Relaxed structures: Hf2Mn3Ga

Films of Hf2Mn3Ga with (10-10) faces were cut to different thicknesses. Each has the bulk's composition, and bare surfaces. Indices refer to the conventional cell of the ordered crystal (P63/mmc). The in-plane lattice was held at the bulk's, and all atoms relaxed.

Hf2Mn3Ga (P63/mmc), relaxed in PBEsol:
{"group": "P6_3/mmc", "cell": {"a": 4.898, "c": 8.119}, "sites": [["Ga", "2a", 0, 0, 0], ["Hf", "4f", "1/3", "2/3", 0.068], ["Mn", "6h", 0.1769, 0.3539, 0.75]]}

The (10-10) surface of Hf2Mn3Ga (P63/mmc), 4.2 Å film, spin-polarized, relaxed in r2SCAN:
12
Lattice="4.9245 0 0 0 8.1839 0 0 0 16.0025" pbc="T T F"
Mn 2.462 2.046 6.208
Hf 0 0.524 6.628
Hf 0 3.568 6.628
Mn 1.177 6.138 7.397
Mn 3.747 6.138 7.397
Ga 2.462 0 8.001
Ga 2.462 4.092 8.001
Mn 1.177 2.046 8.606
Mn 3.747 2.046 8.606
Hf 0 4.616 9.374
Hf 0 7.66 9.374
Mn 2.462 6.138 9.794

The (10-10) surface of Hf2Mn3Ga (P63/mmc), 4.2 Å film, spin-polarized, relaxed in PBEsol:
12
Lattice="4.8984 0 0 0 8.1193 0 0 0 16.0025" pbc="T T F"
Mn 2.449 2.03 6.377
Hf 0 0.399 6.558
Hf 0 3.66 6.558
Mn 1.023 6.089 7.657
Mn 3.875 6.089 7.657
Ga 2.449 0 8.001
Ga 2.449 4.06 8.001
Mn 1.023 2.03 8.346
Mn 3.875 2.03 8.346
Hf 0 4.459 9.445
Hf 0 7.72 9.445
Mn 2.449 6.089 9.626

The (10-10) surface of Hf2Mn3Ga (P63/mmc), 8.5 Å film, spin-polarized, relaxed in r2SCAN:
24
Lattice="4.9245 0 0 0 8.1839 0 0 0 20.2448" pbc="T T F"
Mn 2.462 2.046 6.108
Hf 0 0.581 6.476
Hf 0 3.511 6.476
Mn 1.205 6.138 6.963
Mn 3.72 6.138 6.963
Ga 2.462 0.025 7.835
Ga 2.462 4.067 7.835
Mn 1.185 2.046 8.613
Mn 3.739 2.046 8.613
Hf 0 4.592 9.349
Hf 0 7.684 9.349
Mn 2.462 6.138 9.399
Mn 0 2.046 10.845
Hf 2.462 0.5 10.896
Hf 2.462 3.592 10.896
Mn 1.277 6.138 11.632
Mn 3.647 6.138 11.632
Ga 0 4.117 12.41
Ga 0 8.159 12.41
Mn 1.257 2.046 13.281
Mn 3.667 2.046 13.281
Hf 2.462 4.673 13.769
Hf 2.462 7.603 13.769
Mn 0 6.138 14.137

The (10-10) surface of Hf2Mn3Ga (P63/mmc), 8.5 Å film, spin-polarized, relaxed in PBEsol:
24
Lattice="4.8984 0 0 0 8.1193 0 0 0 20.2448" pbc="T T F"
Mn 2.449 2.03 6.52
Hf 0 0.498 6.595
Hf 0 3.562 6.595
Mn 1.004 6.089 7.437
Mn 3.894 6.089 7.437
Ga 2.449 4.089 7.944
Ga 2.449 8.09 7.944
Mn 1.133 2.03 8.684
Mn 3.766 2.03 8.684
Hf 0 4.59 9.449
Hf 0 7.589 9.449
Mn 2.449 6.089 9.518
Mn 0 2.03 10.727
Hf 2.449 0.53 10.795
Hf 2.449 3.529 10.795
Mn 1.317 6.089 11.561
Mn 3.582 6.089 11.561
Ga 0 0.029 12.3
Ga 0 4.031 12.3
Mn 1.445 2.03 12.807
Mn 3.453 2.03 12.807
Hf 2.449 4.557 13.65
Hf 2.449 7.622 13.65
Mn 0 6.089 13.725

The (10-10) surface of Hf2Mn3Ga (P63/mmc), 12.7 Å film, spin-polarized, relaxed in r2SCAN:
36
Lattice="4.9245 0 0 0 8.1839 0 0 0 24.487" pbc="T T F"
Mn 2.462 2.046 5.918
Hf 0 0.581 6.285
Hf 0 3.511 6.285
Mn 1.204 6.138 6.764
Mn 3.72 6.138 6.764
Ga 2.462 0.026 7.635
Ga 2.462 4.066 7.635
Mn 1.184 2.046 8.425
Mn 3.74 2.046 8.425
Hf 0 4.579 9.159
Mn 2.462 6.138 9.203
Hf 0 7.697 9.159
Hf 2.462 0.5 10.721
Mn 0 2.046 10.671
Hf 2.462 3.592 10.721
Mn 1.254 6.138 11.408
Mn 3.67 6.138 11.408
Ga 0 0 12.243
Ga 0 4.092 12.243
Mn 1.254 2.046 13.079
Mn 3.67 2.046 13.079
Hf 2.462 4.592 13.766
Mn 0 6.138 13.815
Hf 2.462 7.684 13.766
Hf 0 0.487 15.328
Mn 2.462 2.046 15.284
Hf 0 3.605 15.328
Mn 1.184 6.138 16.062
Mn 3.74 6.138 16.062
Ga 2.462 4.117 16.852
Ga 2.462 8.158 16.852
Mn 1.204 2.046 17.723
Mn 3.72 2.046 17.723
Hf 0 4.673 18.202
Hf 0 7.603 18.202
Mn 2.462 6.138 18.569

The (10-10) surface of Hf2Mn3Ga (P63/mmc), 12.7 Å film, spin-polarized, relaxed in PBEsol:
36
Lattice="4.8984 0 0 0 8.1193 0 0 0 24.487" pbc="T T F"
Mn 2.449 2.03 6.518
Hf 0 0.507 6.592
Hf 0 3.553 6.592
Mn 1.008 6.089 7.436
Mn 3.89 6.089 7.436
Ga 2.449 4.084 7.953
Ga 2.449 8.094 7.953
Mn 1.14 2.03 8.708
Mn 3.759 2.03 8.708
Hf 0 4.582 9.433
Hf 0 7.597 9.433
Mn 2.449 6.089 9.523
Mn 0 2.03 10.738
Hf 2.449 0.557 10.816
Hf 2.449 3.503 10.816
Mn 1.297 6.089 11.51
Mn 3.601 6.089 11.51
Ga 0 0 12.243
Ga 0 4.06 12.243
Mn 1.297 2.03 12.977
Mn 3.601 2.03 12.977
Hf 2.449 4.617 13.671
Mn 0 6.089 13.749
Hf 2.449 7.562 13.671
Mn 2.449 2.03 14.964
Hf 0 0.523 15.054
Hf 0 3.537 15.054
Mn 1.14 6.089 15.779
Mn 3.759 6.089 15.779
Ga 2.449 0.025 16.534
Ga 2.449 4.035 16.534
Mn 1.008 2.03 17.051
Mn 3.89 2.03 17.051
Hf 0 4.567 17.895
Hf 0 7.612 17.895
Mn 2.449 6.089 17.969
